Relaxed structures: Pm-3m LaPd3(110) on I23 Bi12SiO20(110)

6 cells of LaPd3(110) on 2 of Bi12SiO20(110), with [1-12] along [001]; the film is strained by −1.7% and −1.7% in the plane and +2.0% along its normal. The learned potential PET-MAD placed the film on the substrate, for up to three pairs of terminations. DFT then relaxed up to 6 Å on each side of the interface, with the rest of the substrate held and the rest of the film rigid, and the same atoms of each slab alone.

The interface (72 Bi, 24 La, 120 O, 72 Pd and 6 Si atoms), relaxed in r2SCAN+rVV10:
294
Lattice="5.814 8.2222 0 -11.6279 8.2222 0 0 0 46.08" pbc="T T F"
Bi -8.158 11.415 6.758
Bi 0.563 11.415 6.758
O -10.034 10.111 7.051
O -1.313 10.111 7.051
O 2.06 4.567 7.357
O -6.805 7.924 7.441
O 1.916 7.924 7.441
O -0.847 12.789 7.357
O -1.049 3.575 7.575
O -3.956 11.798 7.575
Bi -8.961 8.337 7.908
Bi -0.24 8.337 7.908
Bi -2.136 5.397 7.953
Bi -5.043 13.619 7.953
O -3.863 4.258 8.102
O -6.77 12.48 8.102
O -7.983 10.15 8.548
O 0.738 10.15 8.548
Bi 0.708 3.273 8.564
Bi -2.199 11.495 8.564
Bi -6.007 6.467 8.679
Bi 2.714 6.467 8.679
O -3.459 7.287 8.816
O -6.366 15.509 8.816
Bi -5.758 10.012 9.042
Bi 2.963 10.012 9.042
O -8.087 5.914 9.2
O 0.634 5.914 9.2
O -1.805 5.017 10.038
O -9.971 8.286 9.969
O -1.25 8.286 9.969
O -4.712 13.239 10.038
O -0.622 1.466 10.078
O -6.33 8.221 10.138
Si -2.925 8.161 10.071
O 2.391 8.221 10.138
O -3.529 9.688 10.078
Si -5.832 16.383 10.071
O -3.435 2.652 10.911
O -6.342 10.874 10.911
Bi -0.098 6.056 11.133
Bi -3.005 14.278 11.133
Bi -3.665 4.82 11.207
Bi -6.572 13.043 11.207
Bi -8.823 10.217 11.44
Bi -0.102 10.217 11.44
O -3.322 7.436 11.491
O -6.229 15.659 11.491
O 0.613 4.079 11.707
O -2.294 12.301 11.707
O -6.443 6.166 11.955
O 2.278 6.166 11.955
Bi -5.858 8.155 12.25
Bi 2.863 8.155 12.25
Bi -0.752 2.686 12.456
Bi -3.659 10.908 12.456
O -7.989 8.681 12.604
O 0.732 8.681 12.604
O -2.28 4.747 12.792
O -8.094 11.727 12.843
O 0.627 11.727 12.843
O -5.187 12.969 12.792
O 1.147 1.623 12.896
O -1.76 9.845 12.896
Bi -10.707 7.75 13.597
Bi -1.986 7.75 13.597
Bi -6.566 4.822 13.694
Bi 2.155 4.822 13.694
O -4.667 5.734 14.396
O 4.054 5.734 14.396
O -3.687 8.611 14.448
O 5.034 8.611 14.448
O -0.579 3.543 14.499
O -3.486 11.766 14.499
O -6.594 7.695 14.688
O 2.127 7.695 14.688
Bi -3.031 4.297 14.835
Bi -5.938 12.519 14.835
Bi -7.8 9.528 15.041
Bi 0.921 9.528 15.041
O -9.501 8.36 15.361
O -0.78 8.36 15.361
O -2.175 6.062 15.549
O -5.082 14.285 15.549
O 2.357 3.333 15.858
Bi -4.893 7.388 15.859
Bi 3.828 7.388 15.859
O -0.55 11.555 15.858
Bi -0.044 2.27 16.066
Bi -2.951 10.492 16.066
Bi -0.044 6.019 16.181
Bi -2.951 14.242 16.181
O -2.175 1.701 16.344
O -5.082 9.923 16.344
Si -5.814 4.111 17.206
O -4.164 4.111 17.206
O -0.535 4.111 17.206
Si 2.907 4.111 17.206
O -6.364 5.667 17.206
O 2.357 5.667 17.206
O -7.574 9.088 17.206
O 1.147 9.088 17.206
O -7.071 12.333 17.206
O -3.442 12.333 17.206
O -9.3 6.739 18.067
O -0.579 6.739 18.067
Bi -5.938 10.187 18.23
Bi 2.783 10.187 18.23
Bi -9.473 8.937 18.346
Bi -0.752 8.937 18.346
O 2.357 3.333 18.553
Bi -3.031 6.071 18.552
O -0.55 11.555 18.553
Bi -5.938 14.294 18.552
O -5.187 8.193 18.863
O 3.534 8.193 18.863
O -0.579 2.051 19.051
O -3.486 10.273 19.051
Bi -0.044 4.044 19.371
Bi -2.951 12.266 19.371
Bi -6.566 6.797 19.577
Bi 2.155 6.797 19.577
O -2.175 4.57 19.724
O -5.082 12.792 19.724
O -8.094 8.858 19.912
O 0.627 8.858 19.912
O -4.667 5.734 20.016
O 4.054 5.734 20.016
O -2.28 7.616 19.963
O -5.187 15.838 19.963
Bi -4.893 3.639 20.717
Bi -7.8 11.861 20.717
Bi -0.752 0.711 20.815
Bi -3.659 8.933 20.815
O 1.147 1.623 21.516
O -1.76 9.845 21.516
O 2.127 4.5 21.569
O -6.393 7.654 21.62
O 2.328 7.654 21.62
O -0.78 12.722 21.569
O -0.78 3.584 21.808
O -3.687 11.806 21.808
Bi -8.845 8.408 21.955
Bi -0.124 8.408 21.955
Bi -1.986 5.417 22.162
Bi -4.893 13.639 22.162
O -3.68 4.234 22.458
O -6.575 12.442 22.459
O -8.013 10.169 22.747
O 0.696 10.185 22.713
O 5.209 7.446 22.869
O -3.457 7.49 22.895
Bi -1.952 11.529 22.947
Bi 0.947 3.286 22.968
Bi -5.89 6.382 23.221
Bi 2.825 6.378 23.208
Bi -5.914 10.14 23.329
Bi 2.803 10.193 23.314
O 0.661 5.844 23.408
O -8.062 5.86 23.398
O -0.487 1.507 24.281
O -10.055 8.02 24.281
O -1.254 8.041 24.314
Si -2.895 8.093 24.301
Si 5.744 8.127 24.258
O -6.369 8.233 24.348
O 2.313 8.259 24.317
O -1.815 4.953 24.386
O -3.35 9.683 24.434
O -4.733 13.232 24.383
Bi -3.182 14.377 25.243
O -3.354 2.592 25.286
Bi -0.21 6.095 25.295
O -6.144 10.831 25.292
O 5.061 7.39 25.541
O -3.506 7.251 25.555
Bi -6.583 12.945 25.731
O 0.641 3.982 25.789
O -6.347 6.05 25.766
Bi -0.101 9.851 25.818
O -2.385 12.246 25.797
O 2.357 6.099 25.864
Bi -3.431 4.68 25.953
Bi -8.659 9.719 25.994
Bi 2.977 8.053 26.434
Bi -0.639 2.438 26.454
Bi -5.541 7.905 26.486
Bi -3.606 10.658 26.463
O -8.195 11.61 26.943
O 0.496 11.634 26.996
O 0.793 8.423 27.062
O -10.472 9.639 27.129
O -1.794 9.667 27.185
O -1.903 4.386 27.428
O -7.603 8.527 27.405
Bi -6.829 4.873 27.502
Bi 1.914 4.796 27.58
O -5.584 12.934 27.57
Pd -2.481 6.834 28.807
Pd -5.161 15.235 28.84
Pd -2.502 2.665 28.919
Pd -5.114 6.655 28.919
Pd -8.302 6.863 28.858
Pd 0.708 6.935 28.873
Pd -5.069 11.003 28.867
Pd 0.868 2.624 28.996
Pd 3.358 6.919 28.975
Pd -2.425 11.247 29.029
Pd -8.101 10.995 29.113
Pd 0.678 11.143 29.11
La -0.921 8.997 29.527
La -0.969 4.783 29.866
La -6.673 8.889 29.935
La -6.537 13.109 29.901
La -0.852 0.719 30.225
Pd -3.794 8.937 30.215
Pd 2.021 8.957 30.338
Pd -3.749 4.838 30.449
Pd 2.004 4.846 30.391
Pd -9.542 8.869 30.401
Pd -3.703 13.174 30.361
La -6.658 4.876 30.66
Pd -2.274 6.947 31.659
Pd 0.516 6.903 31.687
Pd -5.221 11.006 31.703
Pd -2.288 2.778 31.779
Pd 0.547 2.818 31.756
Pd 3.531 6.857 31.789
Pd -5.203 6.974 31.837
Pd -2.294 10.921 31.816
Pd 0.56 10.923 31.837
Pd -8.067 11.009 31.807
Pd -5.246 15.102 31.784
Pd -8.097 6.953 31.866
Pd -0.859 4.871 33.202
Pd -0.86 8.895 33.206
La 2.029 8.911 33.231
Pd -6.655 8.99 33.242
La -3.744 8.956 33.237
Pd -6.671 13.044 33.235
Pd -0.86 0.727 33.259
La -3.699 4.849 33.292
La 2.032 4.849 33.261
La -9.578 8.984 33.267
La -3.813 13.04 33.271
Pd -6.667 4.832 33.416
Pd -2.315 2.784 34.779
Pd 0.605 2.782 34.783
Pd -8.129 6.895 34.779
Pd -5.209 6.894 34.783
Pd -2.315 6.895 34.779
Pd 0.605 6.894 34.783
Pd 3.499 6.895 34.779
Pd -8.129 11.006 34.779
Pd -5.209 11.005 34.783
Pd -2.315 11.006 34.779
Pd 0.605 11.005 34.783
Pd -5.209 15.116 34.783
La -0.857 0.727 36.246
La -6.671 4.838 36.246
La -0.857 4.838 36.246
La -6.671 8.949 36.246
La -0.857 8.949 36.246
La -6.671 13.06 36.246
Pd -3.764 4.839 36.358
Pd 2.05 4.839 36.358
Pd -9.578 8.95 36.358
Pd -3.764 8.95 36.358
Pd 2.05 8.95 36.358
Pd -3.764 13.061 36.358
Pd -2.355 2.783 37.855
Pd 0.641 2.785 37.859
Pd -8.169 6.894 37.855
Pd -5.173 6.896 37.859
Pd -2.355 6.894 37.855
Pd 0.641 6.896 37.859
Pd 3.459 6.894 37.855
Pd -8.169 11.005 37.855
Pd -5.173 11.007 37.859
Pd -2.355 11.005 37.855
Pd 0.641 11.007 37.859
Pd -5.173 15.118 37.859
Pd -0.857 0.727 39.095
Pd -6.671 4.838 39.095
Pd -0.857 4.838 39.095
Pd -6.671 8.949 39.095
Pd -0.857 8.949 39.095
Pd -6.671 13.06 39.095
La -3.763 4.841 39.335
La 2.051 4.841 39.335
La -9.577 8.953 39.335
La -3.763 8.953 39.335
La 2.051 8.953 39.335
La -3.763 13.064 39.335

The strained slab of Pm-3m LaPd3(110) alone (24 La and 72 Pd atoms), relaxed in r2SCAN+rVV10:
96
Lattice="5.814 8.2222 0 -11.6279 8.2222 0 0 0 24" pbc="T T F"
Pd -2.415 2.781 6.831
Pd 0.672 2.785 6.831
Pd -8.229 6.893 6.831
Pd -5.142 6.897 6.831
Pd -2.415 6.893 6.831
Pd 0.672 6.897 6.831
Pd 3.399 6.893 6.831
Pd -8.229 11.004 6.831
Pd -5.142 11.008 6.831
Pd -2.415 11.004 6.831
Pd 0.672 11.008 6.831
Pd -5.142 15.119 6.831
La -0.872 0.728 7.973
La -6.686 4.839 7.973
La -0.872 4.839 7.973
La -6.686 8.95 7.973
La -0.872 8.95 7.973
La -6.686 13.061 7.973
Pd -3.779 4.839 8.159
Pd 2.035 4.839 8.159
Pd -9.593 8.95 8.159
Pd -3.779 8.95 8.159
Pd 2.035 8.95 8.159
Pd -3.779 13.061 8.159
Pd -2.306 2.786 9.638
Pd 0.564 2.781 9.638
Pd -8.12 6.897 9.638
Pd -5.25 6.892 9.638
Pd -2.306 6.897 9.638
Pd 0.564 6.892 9.638
Pd 3.508 6.897 9.638
Pd -8.12 11.008 9.638
Pd -5.25 11.003 9.638
Pd -2.306 11.008 9.638
Pd 0.564 11.003 9.638
Pd -5.25 15.114 9.638
Pd -0.87 0.728 11.089
Pd -6.684 4.839 11.089
La -3.778 4.839 11.082
Pd -0.87 4.839 11.089
La 2.036 4.839 11.082
La -9.592 8.95 11.082
Pd -6.684 8.95 11.089
La -3.778 8.95 11.082
Pd -0.87 8.95 11.089
La 2.036 8.95 11.082
Pd -6.684 13.061 11.089
La -3.778 13.062 11.082
Pd -2.33 2.785 12.598
Pd 0.591 2.783 12.601
Pd -8.144 6.896 12.598
Pd -5.223 6.894 12.601
Pd -2.33 6.896 12.598
Pd 0.591 6.894 12.601
Pd 3.484 6.896 12.598
Pd -8.144 11.007 12.598
Pd -5.223 11.005 12.601
Pd -2.33 11.007 12.598
Pd 0.591 11.005 12.601
Pd -5.223 15.116 12.601
La -0.872 0.728 14.064
La -6.686 4.839 14.064
La -0.872 4.839 14.064
La -6.686 8.95 14.064
La -0.872 8.95 14.064
La -6.686 13.061 14.064
Pd -3.778 4.839 14.176
Pd 2.036 4.839 14.176
Pd -9.592 8.95 14.176
Pd -3.778 8.95 14.176
Pd 2.036 8.95 14.176
Pd -3.778 13.061 14.176
Pd -2.37 2.783 15.673
Pd 0.626 2.785 15.677
Pd -8.184 6.894 15.673
Pd -5.188 6.896 15.677
Pd -2.37 6.894 15.673
Pd 0.626 6.896 15.677
Pd 3.444 6.894 15.673
Pd -8.184 11.005 15.673
Pd -5.188 11.007 15.677
Pd -2.37 11.005 15.673
Pd 0.626 11.007 15.677
Pd -5.188 15.118 15.677
Pd -0.872 0.727 16.913
Pd -6.686 4.838 16.913
Pd -0.872 4.838 16.913
Pd -6.686 8.949 16.913
Pd -0.872 8.949 16.913
Pd -6.686 13.06 16.913
La -3.777 4.842 17.153
La 2.037 4.842 17.153
La -9.591 8.953 17.153
La -3.777 8.953 17.153
La 2.037 8.953 17.153
La -3.777 13.064 17.153
